Relaxed crystal structures

KTl2ScF6 (Fm-3m), relaxed in HSE06:
{"group": "Fm-3m", "cell": {"a": 9.11}, "sites": [["K", "4a", 0, 0, 0], ["Tl", "8c", 0.25, 0.25, 0.25], ["Sc", "4b", 0.5, 0.5, 0.5], ["F", "24e", 0.2789, 0, 0]]}

K2NaScF6 (Fm-3m), relaxed in HSE06:
{"group": "Fm-3m", "cell": {"a": 8.517}, "sites": [["Na", "4a", 0, 0, 0], ["K", "8c", 0.25, 0.25, 0.25], ["Sc", "4b", 0.5, 0.5, 0.5], ["F", "24e", 0.2642, 0, 0]]}

K2NaGaF6 (Fm-3m), relaxed in HSE06:
{"group": "Fm-3m", "cell": {"a": 8.299}, "sites": [["Na", "4a", 0, 0, 0], ["K", "8c", 0.25, 0.25, 0.25], ["Ga", "4b", 0.5, 0.5, 0.5], ["F", "24e", 0.2714, 0, 0]]}

K2Te (Fm-3m), relaxed in HSE06:
{"group": "Fm-3m", "cell": {"a": 8.194}, "sites": [["K", "8c", 0.25, 0.25, 0.25], ["Te", "4a", 0, 0, 0]]}

CsK2Sb (Fm-3m), relaxed in HSE06:
{"group": "Fm-3m", "cell": {"a": 8.675}, "sites": [["K", "8c", 0.25, 0.25, 0.25], ["Sb", "4a", 0, 0, 0], ["Cs", "4b", 0.5, 0.5, 0.5]]}

CsK2As (Fm-3m), relaxed in HSE06:
{"group": "Fm-3m", "cell": {"a": 8.326}, "sites": [["K", "8c", 0.25, 0.25, 0.25], ["As", "4a", 0, 0, 0], ["Cs", "4b", 0.5, 0.5, 0.5]]}
